Relaxed structures from a DFT study of Pd on Cu's site at the coherent twin boundary on (111) in Cu (Fm-3m)

They can include metastable forms and reference structures, such as a clean host or a free molecule. Learned potentials proposed many of the starting structures, and made any amorphous part.

A guest at one site (Cu191Pd), relaxed in r2SCAN:
192
Lattice="7.5852 -4.3793 0 0 8.7586 0 0 0 33.0426" pbc="T T T"
Cu 7.584 -2.919 2.046
Cu 3.792 -0.731 2.046
Cu 6.318 -0.728 2.049
Cu 2.528 1.46 2.042
Cu 5.058 1.461 2.046
Cu 1.263 3.65 2.046
Cu 3.794 3.65 2.046
Cu 6.324 3.651 2.049
Cu 2.528 5.836 2.049
Cu 1.265 8.028 2.046
Cu 5.057 -2.92 2.054
Cu 0 5.839 2.054
Cu 6.325 -3.647 4.116
Cu 5.052 -1.458 4.116
Cu 7.579 -1.456 4.105
Cu 1.263 0.729 4.102
Cu 3.794 0.729 4.102
Cu 6.317 0.733 4.116
Cu 2.528 2.921 4.102
Cu 5.063 2.923 4.105
Cu 1.264 5.105 4.116
Cu 3.793 5.105 4.116
Cu 0.004 7.301 4.116
Cu 2.528 7.292 4.105
Cu 2.528 -0.023 6.142
Cu 1.244 2.201 6.142
Cu 3.812 2.201 6.142
Cu 6.313 -2.184 6.177
Cu 0.008 0.004 6.183
Cu 5.049 0.004 6.183
Cu 7.576 0.003 6.177
Cu 6.328 2.196 6.177
Cu 2.528 4.371 6.183
Cu 5.066 4.383 6.177
Cu 1.266 6.559 6.177
Cu 3.791 6.559 6.177
Cu 5.057 -2.92 8.255
Cu 7.546 -2.911 8.255
Cu 3.805 -0.768 8.255
Cu 6.312 -0.724 8.255
Pd 2.528 1.46 8.255
Cu 5.096 1.468 8.255
Cu 1.237 3.679 8.255
Cu 3.82 3.679 8.255
Cu 6.33 3.655 8.255
Cu 0 5.839 8.255
Cu 2.528 5.828 8.255
Cu 1.252 7.99 8.255
Cu 6.313 -2.184 10.333
Cu 0.008 0.004 10.327
Cu 5.049 0.004 10.327
Cu 7.576 0.003 10.333
Cu 6.328 2.196 10.333
Cu 2.528 4.371 10.327
Cu 5.066 4.383 10.333
Cu 1.266 6.559 10.333
Cu 3.791 6.559 10.333
Cu 2.528 -0.023 10.368
Cu 1.244 2.201 10.368
Cu 3.812 2.201 10.368
Cu 6.325 -3.647 12.395
Cu 5.052 -1.458 12.395
Cu 7.579 -1.456 12.405
Cu 1.263 0.729 12.409
Cu 3.794 0.729 12.409
Cu 6.317 0.733 12.395
Cu 2.528 2.921 12.409
Cu 5.063 2.923 12.405
Cu 1.264 5.105 12.395
Cu 3.793 5.105 12.395
Cu 0.004 7.301 12.395
Cu 2.528 7.292 12.405
Cu 5.057 -2.92 14.457
Cu 7.584 -2.919 14.465
Cu 3.792 -0.731 14.465
Cu 6.318 -0.728 14.461
Cu 2.528 1.46 14.468
Cu 5.058 1.461 14.465
Cu 1.263 3.65 14.465
Cu 3.794 3.65 14.465
Cu 6.324 3.651 14.461
Cu 0 5.839 14.457
Cu 2.528 5.836 14.461
Cu 1.265 8.028 14.465
Cu 6.32 -2.189 16.523
Cu 0.001 0 16.525
Cu 2.528 -0.001 16.527
Cu 5.056 0 16.525
Cu 7.584 0.001 16.523
Cu 1.264 2.19 16.527
Cu 3.793 2.19 16.527
Cu 6.322 2.19 16.523
Cu 2.528 4.379 16.525
Cu 5.058 4.38 16.523
Cu 1.264 6.568 16.523
Cu 3.793 6.568 16.523
Cu 6.321 -3.649 18.586
Cu 2.528 -1.461 18.586
Cu 5.056 -1.46 18.586
Cu 1.264 0.73 18.588
Cu 3.793 0.73 18.588
Cu 6.321 0.73 18.586
Cu -0.001 2.92 18.586
Cu 2.528 2.92 18.588
Cu 5.058 2.92 18.586
Cu 1.264 5.109 18.586
Cu 3.793 5.109 18.586
Cu 0 7.299 18.586
Cu 5.057 -2.92 20.648
Cu 1.264 -0.73 20.648
Cu 3.792 -0.73 20.648
Cu 6.321 -0.73 20.648
Cu 0 1.46 20.648
Cu 2.528 1.46 20.649
Cu 5.057 1.46 20.648
Cu 1.264 3.649 20.648
Cu 3.793 3.649 20.648
Cu 6.321 3.65 20.648
Cu 0 5.839 20.648
Cu 2.528 5.839 20.648
Cu 3.793 -2.19 22.709
Cu 6.321 -2.19 22.709
Cu 0 0 22.71
Cu 2.528 0 22.71
Cu 5.057 0 22.71
Cu 1.264 2.19 22.71
Cu 3.793 2.19 22.71
Cu 6.321 2.19 22.709
Cu 0 4.379 22.709
Cu 2.528 4.379 22.71
Cu 5.057 4.379 22.709
Cu 1.264 6.569 22.709
Cu 6.321 -3.649 24.776
Cu 2.528 -1.46 24.776
Cu 5.057 -1.46 24.776
Cu 1.264 0.73 24.776
Cu 3.793 0.73 24.776
Cu 6.321 0.73 24.776
Cu 0 2.92 24.776
Cu 2.528 2.92 24.776
Cu 5.057 2.92 24.776
Cu 1.264 5.109 24.776
Cu 3.793 5.109 24.776
Cu 0 7.299 24.776
Cu 3.793 -2.19 26.843
Cu 6.321 -2.19 26.843
Cu 0 0 26.843
Cu 2.528 0 26.843
Cu 5.057 0 26.843
Cu 1.264 2.19 26.843
Cu 3.793 2.19 26.843
Cu 6.321 2.19 26.843
Cu 0 4.379 26.843
Cu 2.528 4.379 26.843
Cu 5.057 4.379 26.843
Cu 1.264 6.569 26.843
Cu 5.057 -2.92 28.905
Cu 1.264 -0.73 28.904
Cu 3.792 -0.73 28.904
Cu 6.321 -0.73 28.904
Cu 0 1.46 28.904
Cu 2.528 1.46 28.904
Cu 5.057 1.46 28.904
Cu 1.264 3.649 28.904
Cu 3.793 3.649 28.904
Cu 6.321 3.65 28.904
Cu 0 5.839 28.905
Cu 2.528 5.839 28.904
Cu 6.321 -3.649 30.967
Cu 2.528 -1.461 30.967
Cu 5.056 -1.46 30.967
Cu 1.264 0.73 30.965
Cu 3.793 0.73 30.965
Cu 6.321 0.73 30.967
Cu -0.001 2.92 30.967
Cu 2.528 2.92 30.965
Cu 5.058 2.92 30.967
Cu 1.264 5.109 30.967
Cu 3.793 5.109 30.967
Cu 0 7.299 30.967
Cu 6.32 -2.189 33.03
Cu 0.001 0 33.028
Cu 2.528 -0.001 33.026
Cu 5.056 0 33.028
Cu 7.584 0.001 33.03
Cu 1.264 2.19 33.026
Cu 3.793 2.19 33.026
Cu 6.322 2.19 33.03
Cu 2.528 4.379 33.028
Cu 5.058 4.38 33.03
Cu 1.264 6.568 33.03
Cu 3.793 6.568 33.03

A guest at one site (Cu191Pd), relaxed in r2SCAN:
192
Lattice="7.5852 -4.3793 0 0 8.7586 0 0 0 33.0426" pbc="T T T"
Cu 5.05 -2.916 2.041
Cu 1.266 -0.731 2.039
Cu 0 1.461 2.039
Cu 2.535 1.464 2.041
Cu 6.32 3.649 2.039
Cu 0 5.831 2.041
Cu 3.789 -0.727 2.05
Cu 6.32 -0.734 2.05
Cu 5.061 1.461 2.05
Cu 1.265 3.645 2.05
Cu 3.796 3.652 2.05
Cu 2.524 5.84 2.05
Cu 6.3 -3.637 4.079
Cu 2.524 -1.457 4.118
Cu 5.049 -1.456 4.113
Cu 1.285 0.742 4.079
Cu 3.8 0.734 4.113
Cu 6.321 0.721 4.113
Cu 0 2.915 4.118
Cu 2.536 2.924 4.113
Cu 5.061 2.922 4.118
Cu 1.264 5.101 4.113
Cu 3.785 5.114 4.113
Cu 0 7.274 4.079
Cu 3.791 -2.189 6.187
Cu 6.301 -2.157 6.186
Pd 0 0 6.181
Cu 2.566 0.001 6.186
Cu 5.057 0 6.187
Cu 1.284 2.222 6.186
Cu 3.794 2.19 6.187
Cu 6.303 2.156 6.186
Cu 0 4.378 6.187
Cu 2.528 4.379 6.187
Cu 5.019 4.38 6.186
Cu 1.282 6.536 6.186
Cu 5.058 -2.92 8.261
Cu 1.282 -0.74 8.294
Cu 3.798 -0.732 8.266
Cu 6.32 -0.724 8.266
Cu 0 1.481 8.294
Cu 2.527 1.459 8.261
Cu 5.052 1.456 8.266
Cu 3.787 3.647 8.266
Cu 6.303 3.639 8.294
Cu 1.265 3.656 8.266
Cu 0 5.841 8.261
Cu 2.533 5.835 8.266
Cu 3.792 -2.189 10.333
Cu 6.318 -2.187 10.34
Cu 0 0 10.338
Cu 2.532 0.002 10.34
Cu 5.057 0 10.337
Cu 1.268 2.192 10.34
Cu 3.793 2.19 10.333
Cu 6.32 2.185 10.34
Cu 0 4.379 10.333
Cu 2.528 4.379 10.337
Cu 5.053 4.381 10.34
Cu 1.265 6.565 10.34
Cu 6.321 -3.649 12.399
Cu 2.528 -1.46 12.399
Cu 5.055 -1.459 12.398
Cu 1.264 0.73 12.399
Cu 3.794 0.731 12.398
Cu 6.321 0.728 12.398
Cu 0 2.92 12.399
Cu 2.53 2.92 12.398
Cu 5.057 2.919 12.399
Cu 1.264 5.108 12.398
Cu 3.791 5.11 12.398
Cu 0 7.299 12.399
Cu 5.057 -2.919 14.46
Cu 1.264 -0.73 14.461
Cu 3.792 -0.729 14.461
Cu 6.32 -0.73 14.461
Cu 0 1.46 14.461
Cu 2.528 1.46 14.46
Cu 5.057 1.46 14.461
Cu 1.265 3.649 14.461
Cu 6.321 3.649 14.461
Cu 3.793 3.65 14.461
Cu 0 5.839 14.46
Cu 2.528 5.839 14.461
Cu 3.792 -2.19 16.522
Cu 6.321 -2.19 16.523
Cu 0 0 16.523
Cu 2.528 0 16.523
Cu 5.057 0 16.523
Cu 1.264 2.19 16.523
Cu 3.793 2.19 16.522
Cu 6.321 2.19 16.523
Cu 0 4.379 16.522
Cu 2.528 4.379 16.523
Cu 5.057 4.379 16.523
Cu 1.264 6.569 16.523
Cu 6.321 -3.649 18.585
Cu 2.528 -1.46 18.584
Cu 5.057 -1.46 18.584
Cu 1.264 0.73 18.585
Cu 3.793 0.73 18.584
Cu 6.321 0.73 18.584
Cu 0 2.92 18.584
Cu 2.529 2.919 18.584
Cu 5.057 2.92 18.584
Cu 1.264 5.109 18.584
Cu 3.793 5.109 18.584
Cu 0 7.299 18.585
Cu 5.057 -2.919 20.646
Cu 1.264 -0.73 20.647
Cu 3.793 -0.73 20.646
Cu 6.321 -0.73 20.646
Cu 0 1.46 20.647
Cu 2.529 1.46 20.646
Cu 5.057 1.46 20.646
Cu 1.264 3.649 20.646
Cu 3.793 3.65 20.646
Cu 6.321 3.649 20.647
Cu 0 5.839 20.646
Cu 2.528 5.839 20.646
Cu 3.792 -2.19 22.707
Cu 6.321 -2.19 22.708
Cu 0 0 22.708
Cu 2.529 0 22.708
Cu 5.057 0 22.707
Cu 1.264 2.19 22.708
Cu 3.793 2.19 22.707
Cu 6.321 2.189 22.708
Cu 0 4.379 22.707
Cu 2.528 4.379 22.707
Cu 5.057 4.379 22.708
Cu 1.264 6.569 22.708
Cu 6.321 -3.649 24.774
Cu 2.528 -1.46 24.774
Cu 5.057 -1.46 24.774
Cu 1.264 0.73 24.774
Cu 3.793 0.73 24.774
Cu 6.321 0.73 24.774
Cu 0 2.919 24.774
Cu 2.529 2.92 24.774
Cu 5.057 2.92 24.774
Cu 1.264 5.109 24.774
Cu 3.792 5.109 24.774
Cu 0 7.299 24.774
Cu 3.792 -2.189 26.841
Cu 6.321 -2.19 26.841
Cu 0 0 26.84
Cu 2.529 0 26.841
Cu 5.057 0 26.841
Cu 1.264 2.19 26.841
Cu 3.793 2.19 26.841
Cu 6.321 2.189 26.841
Cu 0 4.379 26.841
Cu 2.528 4.379 26.841
Cu 5.057 4.38 26.841
Cu 1.264 6.569 26.841
Cu 5.056 -2.919 28.902
Cu 1.264 -0.73 28.901
Cu 3.792 -0.73 28.902
Cu 6.321 -0.73 28.902
Cu 0 1.46 28.901
Cu 2.529 1.46 28.902
Cu 5.057 1.46 28.902
Cu 1.264 3.649 28.902
Cu 3.793 3.65 28.902
Cu 6.321 3.649 28.901
Cu 0 5.838 28.902
Cu 2.528 5.839 28.902
Cu 6.321 -3.649 30.962
Cu 2.528 -1.459 30.964
Cu 5.056 -1.459 30.965
Cu 1.265 0.73 30.962
Cu 3.794 0.73 30.965
Cu 6.321 0.729 30.965
Cu 0 2.919 30.964
Cu 2.529 2.92 30.965
Cu 5.057 2.92 30.964
Cu 1.264 5.108 30.965
Cu 3.792 5.109 30.965
Cu 0 7.298 30.962
Cu 3.79 -2.188 33.027
Cu 6.32 -2.19 33.024
Cu 0 0 33.022
Cu 2.529 0.001 33.024
Cu 5.057 0 33.031
Cu 1.265 2.19 33.024
Cu 3.795 2.191 33.027
Cu 6.322 2.189 33.024
Cu 0 4.376 33.027
Cu 2.528 4.379 33.031
Cu 5.056 4.38 33.024
Cu 1.264 6.568 33.024

A guest at one site (Cu191Pd), relaxed in r2SCAN:
192
Lattice="7.5852 -4.3793 0 0 8.7586 0 0 0 33.0426" pbc="T T T"
Cu 5.05 -2.915 2.049
Cu 7.564 -2.908 2.017
Cu 6.314 -0.726 2.049
Cu 2.549 1.472 2.017
Cu 5.064 1.464 2.049
Cu 3.8 3.653 2.049
Cu 0 5.831 2.049
Cu 2.528 5.831 2.049
Cu 1.264 8.005 2.017
Cu 3.789 -0.728 2.054
Cu 1.264 3.645 2.054
Cu 6.325 3.652 2.054
Cu 5.057 -1.46 4.123
Cu 7.566 -1.427 4.123
Pd 1.264 0.73 4.122
Cu 3.831 0.73 4.123
Cu 6.321 0.73 4.123
Cu 5.057 2.92 4.123
Cu 7.566 2.886 4.123
Cu 2.548 2.953 4.123
Cu 1.264 5.109 4.123
Cu 3.793 5.109 4.123
Cu 6.283 5.109 4.123
Cu 2.547 7.266 4.123
Cu 3.799 -2.194 6.196
Cu 6.324 -2.192 6.191
Cu 2.549 -0.012 6.226
Cu 5.064 -0.004 6.196
Cu 1.264 2.213 6.226
Cu 3.789 2.188 6.191
Cu 6.314 2.186 6.196
Cu 0 4.387 6.196
Cu 2.528 4.387 6.196
Cu 5.05 4.375 6.196
Cu 7.565 4.367 6.226
Cu 1.264 6.573 6.191
Cu 5.059 -2.922 8.264
Cu 7.584 -2.919 8.273
Cu 3.798 -0.733 8.271
Cu 6.324 -0.731 8.264
Cu 2.53 1.46 8.273
Cu 5.054 1.458 8.264
Cu 3.789 3.648 8.264
Cu 6.315 3.646 8.271
Cu 1.264 3.656 8.271
Cu -0.001 5.842 8.264
Cu 2.529 5.842 8.264
Cu 1.264 8.027 8.273
Cu 3.794 -2.191 10.334
Cu 6.32 -2.189 10.335
Cu 0 0 10.336
Cu 2.529 0 10.336
Cu 5.058 -0.001 10.334
Cu 1.264 2.19 10.336
Cu 3.794 2.19 10.335
Cu 6.32 2.189 10.334
Cu 0 4.381 10.334
Cu 2.529 4.381 10.334
Cu 5.055 4.379 10.334
Cu 1.264 6.567 10.335
Cu 6.32 -3.649 12.395
Cu 2.528 -1.46 12.395
Cu 5.057 -1.46 12.397
Cu 1.264 0.73 12.397
Cu 3.793 0.73 12.395
Cu 6.321 0.73 12.397
Cu 0 2.92 12.395
Cu 2.529 2.92 12.395
Cu 5.057 2.92 12.397
Cu 1.264 5.109 12.397
Cu 3.793 5.109 12.397
Cu 0 7.298 12.395
Cu 5.057 -2.92 14.458
Cu 1.264 -0.73 14.458
Cu 3.792 -0.73 14.458
Cu 6.321 -0.73 14.458
Cu 0 1.46 14.458
Cu 2.528 1.46 14.458
Cu 5.057 1.46 14.458
Cu 1.264 3.649 14.458
Cu 3.792 3.649 14.458
Cu 6.321 3.65 14.458
Cu 0 5.839 14.458
Cu 2.528 5.839 14.458
Cu 3.793 -2.19 16.52
Cu 6.321 -2.19 16.52
Cu 0 0 16.52
Cu 2.528 0 16.52
Cu 5.057 0 16.52
Cu 1.264 2.19 16.52
Cu 3.792 2.19 16.52
Cu 6.321 2.19 16.52
Cu 0 4.379 16.52
Cu 2.528 4.379 16.52
Cu 5.057 4.379 16.52
Cu 1.264 6.569 16.52
Cu 6.321 -3.65 18.582
Cu 2.529 -1.46 18.582
Cu 5.057 -1.46 18.582
Cu 1.264 0.73 18.582
Cu 3.793 0.73 18.582
Cu 6.321 0.73 18.582
Cu 0 2.92 18.582
Cu 2.528 2.92 18.582
Cu 5.057 2.919 18.582
Cu 1.264 5.109 18.582
Cu 3.793 5.109 18.582
Cu 0 7.299 18.582
Cu 5.057 -2.92 20.644
Cu 1.264 -0.73 20.644
Cu 3.793 -0.73 20.644
Cu 6.321 -0.73 20.644
Cu 0 1.46 20.644
Cu 2.529 1.46 20.644
Cu 5.057 1.46 20.644
Cu 1.264 3.65 20.644
Cu 3.793 3.65 20.644
Cu 6.321 3.649 20.644
Cu 0 5.839 20.644
Cu 2.528 5.839 20.644
Cu 3.792 -2.19 22.705
Cu 6.321 -2.189 22.705
Cu 0 0 22.705
Cu 2.529 0 22.705
Cu 5.057 0 22.705
Cu 1.264 2.19 22.705
Cu 3.793 2.19 22.705
Cu 6.321 2.19 22.705
Cu 0 4.379 22.705
Cu 2.529 4.379 22.705
Cu 5.057 4.38 22.705
Cu 1.264 6.569 22.705
Cu 6.321 -3.649 24.772
Cu 2.528 -1.46 24.772
Cu 5.056 -1.46 24.772
Cu 1.264 0.73 24.772
Cu 3.793 0.73 24.772
Cu 6.321 0.73 24.773
Cu 0 2.919 24.772
Cu 2.529 2.919 24.772
Cu 5.057 2.92 24.772
Cu 1.264 5.109 24.772
Cu 3.793 5.109 24.773
Cu 0 7.299 24.772
Cu 3.792 -2.19 26.839
Cu 6.32 -2.189 26.839
Cu 0 0 26.838
Cu 2.528 0 26.838
Cu 5.057 0 26.839
Cu 1.264 2.19 26.838
Cu 3.793 2.19 26.839
Cu 6.321 2.19 26.839
Cu 0 4.379 26.839
Cu 2.529 4.379 26.839
Cu 5.057 4.38 26.839
Cu 1.264 6.568 26.839
Cu 5.056 -2.919 28.901
Cu 1.264 -0.73 28.898
Cu 3.792 -0.73 28.9
Cu 6.32 -0.729 28.901
Cu 0 1.46 28.898
Cu 2.529 1.46 28.898
Cu 5.058 1.46 28.901
Cu 1.264 3.649 28.9
Cu 6.321 3.65 28.9
Cu 3.793 3.65 28.901
Cu 0 5.838 28.901
Cu 2.529 5.838 28.901
Cu 6.321 -3.648 30.96
Cu 5.054 -1.458 30.963
Cu 7.584 -1.46 30.96
Cu 1.264 0.73 30.958
Cu 3.793 0.731 30.96
Cu 6.321 0.73 30.967
Cu 2.529 2.919 30.96
Cu 5.059 2.921 30.963
Cu 1.264 5.106 30.963
Cu 3.793 5.109 30.967
Cu 0.001 7.298 30.96
Cu 2.528 7.298 30.96
Cu 6.315 -2.186 33.02
Cu 2.53 -0.001 33.018
Cu 5.054 0.003 33.029
Cu 7.584 -0.004 33.029
Cu 1.264 2.191 33.018
Cu 3.799 2.193 33.02
Cu 6.325 2.191 33.029
Cu 2.529 4.375 33.029
Cu 5.06 4.382 33.029
Cu 7.584 4.379 33.018
Cu 1.264 6.562 33.02
Cu 3.789 6.57 33.029

A guest at one site (Cu191Pd), relaxed in r2SCAN:
192
Lattice="7.5852 -4.3793 0 0 8.7586 0 0 0 33.0426" pbc="T T T"
Cu 5.057 -2.92 2.059
Cu 7.547 -2.92 2.058
Cu 3.812 -0.763 2.058
Cu 6.321 -0.73 2.059
Pd 2.528 1.46 2.058
Cu 5.095 1.46 2.058
Cu 6.321 3.649 2.059
Cu 1.245 3.683 2.058
Cu 3.812 3.683 2.058
Cu 0 5.839 2.059
Cu 2.528 5.839 2.059
Cu 1.245 7.996 2.058
Cu 2.528 -1.455 4.128
Cu 5.064 -1.464 4.132
Cu 6.328 0.726 4.132
Cu 0.004 2.917 4.128
Cu 5.053 2.917 4.128
Cu 7.578 2.916 4.132
Cu 1.264 5.117 4.132
Cu 3.792 5.117 4.132
Cu 6.314 5.105 4.132
Cu 1.244 0.718 4.164
Cu 3.813 0.718 4.164
Cu 2.528 2.943 4.164
Cu 3.793 -2.186 6.195
Cu 6.324 -2.192 6.195
Cu 2.528 -0.001 6.205
Cu 5.063 -0.004 6.203
Cu 1.263 2.19 6.205
Cu 3.794 2.19 6.205
Cu 6.318 2.187 6.195
Cu 0.004 4.378 6.195
Cu 2.528 4.386 6.203
Cu 5.053 4.378 6.195
Cu 7.579 4.376 6.203
Cu 1.263 6.573 6.195
Cu 5.057 -2.92 8.261
Cu 1.263 -0.73 8.267
Cu 3.793 -0.73 8.267
Cu 6.323 -0.731 8.265
Cu 0 1.459 8.267
Cu 2.528 1.46 8.269
Cu 5.057 1.459 8.267
Cu 6.319 3.648 8.265
Cu 1.265 3.65 8.267
Cu 3.792 3.65 8.267
Cu 0 5.839 8.261
Cu 2.528 5.841 8.265
Cu 3.793 -2.19 10.332
Cu 6.32 -2.19 10.332
Cu 0 0 10.333
Cu 2.528 -0.001 10.334
Cu 5.057 0 10.333
Cu 1.264 2.19 10.334
Cu 3.793 2.19 10.334
Cu 6.322 2.189 10.332
Cu 0 4.38 10.332
Cu 2.528 4.38 10.333
Cu 5.057 4.38 10.332
Cu 1.264 6.569 10.332
Cu 6.321 -3.649 12.394
Cu 2.528 -1.46 12.394
Cu 5.057 -1.46 12.394
Cu 1.264 0.73 12.394
Cu 3.793 0.73 12.394
Cu 6.321 0.73 12.394
Cu 0 2.92 12.394
Cu 2.528 2.92 12.394
Cu 5.057 2.92 12.394
Cu 1.264 5.109 12.394
Cu 3.793 5.109 12.394
Cu 0 7.299 12.394
Cu 5.057 -2.92 14.456
Cu 1.264 -0.73 14.456
Cu 3.793 -0.73 14.456
Cu 6.321 -0.73 14.456
Cu 0 1.46 14.456
Cu 2.528 1.46 14.455
Cu 5.057 1.46 14.456
Cu 1.264 3.649 14.456
Cu 3.793 3.649 14.456
Cu 6.321 3.649 14.456
Cu 0 5.839 14.456
Cu 2.528 5.839 14.456
Cu 3.793 -2.189 16.518
Cu 6.321 -2.19 16.518
Cu 0 0 16.518
Cu 2.528 0 16.518
Cu 5.057 0 16.518
Cu 1.264 2.19 16.518
Cu 3.793 2.19 16.518
Cu 6.321 2.189 16.518
Cu 0 4.379 16.518
Cu 2.528 4.379 16.518
Cu 5.057 4.379 16.518
Cu 1.264 6.569 16.518
Cu 6.321 -3.65 18.58
Cu 2.528 -1.46 18.58
Cu 5.057 -1.46 18.58
Cu 1.264 0.73 18.58
Cu 3.793 0.73 18.58
Cu 6.321 0.73 18.58
Cu 0 2.92 18.58
Cu 2.528 2.92 18.58
Cu 5.057 2.92 18.58
Cu 1.264 5.109 18.58
Cu 3.793 5.109 18.58
Cu 0 7.299 18.58
Cu 5.057 -2.92 20.642
Cu 1.264 -0.73 20.642
Cu 3.793 -0.73 20.642
Cu 6.321 -0.73 20.642
Cu 0 1.46 20.642
Cu 2.528 1.46 20.641
Cu 5.057 1.46 20.642
Cu 1.264 3.65 20.642
Cu 3.793 3.65 20.642
Cu 6.321 3.649 20.642
Cu 0 5.839 20.642
Cu 2.528 5.839 20.642
Cu 3.793 -2.19 22.703
Cu 6.321 -2.19 22.703
Cu 0 0 22.703
Cu 2.528 0 22.703
Cu 5.057 0 22.703
Cu 1.264 2.19 22.703
Cu 3.793 2.19 22.703
Cu 6.321 2.19 22.703
Cu 0 4.379 22.703
Cu 2.528 4.38 22.703
Cu 5.057 4.379 22.703
Cu 1.264 6.569 22.703
Cu 6.321 -3.649 24.77
Cu 2.528 -1.46 24.77
Cu 5.057 -1.46 24.77
Cu 1.264 0.73 24.769
Cu 3.793 0.73 24.769
Cu 6.321 0.73 24.77
Cu 0 2.92 24.77
Cu 2.528 2.92 24.769
Cu 5.057 2.92 24.77
Cu 1.264 5.109 24.77
Cu 3.793 5.109 24.77
Cu 0 7.299 24.77
Cu 3.793 -2.191 26.838
Cu 6.32 -2.189 26.838
Cu 0.001 0 26.836
Cu 2.528 0 26.835
Cu 5.056 0 26.836
Cu 1.264 2.19 26.835
Cu 3.793 2.19 26.835
Cu 6.322 2.19 26.838
Cu -0.001 4.38 26.838
Cu 2.528 4.379 26.836
Cu 5.057 4.38 26.838
Cu 1.264 6.568 26.838
Cu 5.057 -2.92 28.903
Cu 1.265 -0.731 28.896
Cu 3.792 -0.731 28.896
Cu 6.318 -0.728 28.899
Cu 0 1.461 28.896
Cu 2.528 1.46 28.894
Cu 5.057 1.461 28.896
Cu 1.263 3.649 28.896
Cu 3.794 3.649 28.896
Cu 6.324 3.651 28.899
Cu 0 5.839 28.903
Cu 2.528 5.836 28.899
Cu 6.324 -3.647 30.965
Cu 5.053 -1.458 30.965
Cu 7.579 -1.456 30.956
Cu 1.263 0.729 30.954
Cu 3.794 0.729 30.954
Cu 6.318 0.733 30.965
Cu 2.528 2.921 30.954
Cu 5.063 2.923 30.956
Cu 1.263 5.105 30.965
Cu 3.793 5.105 30.965
Cu 0.004 7.3 30.965
Cu 2.528 7.292 30.956
Cu 6.314 -2.185 33.027
Cu 0.004 0.002 33.032
Cu 2.528 -0.024 32.996
Cu 5.053 0.002 33.032
Cu 7.578 0.004 33.027
Cu 1.244 2.202 32.996
Cu 3.813 2.202 32.996
Cu 6.328 2.194 33.027
Cu 2.528 4.375 33.032
Cu 5.064 4.383 33.027
Cu 1.264 6.561 33.027
Cu 3.792 6.561 33.027
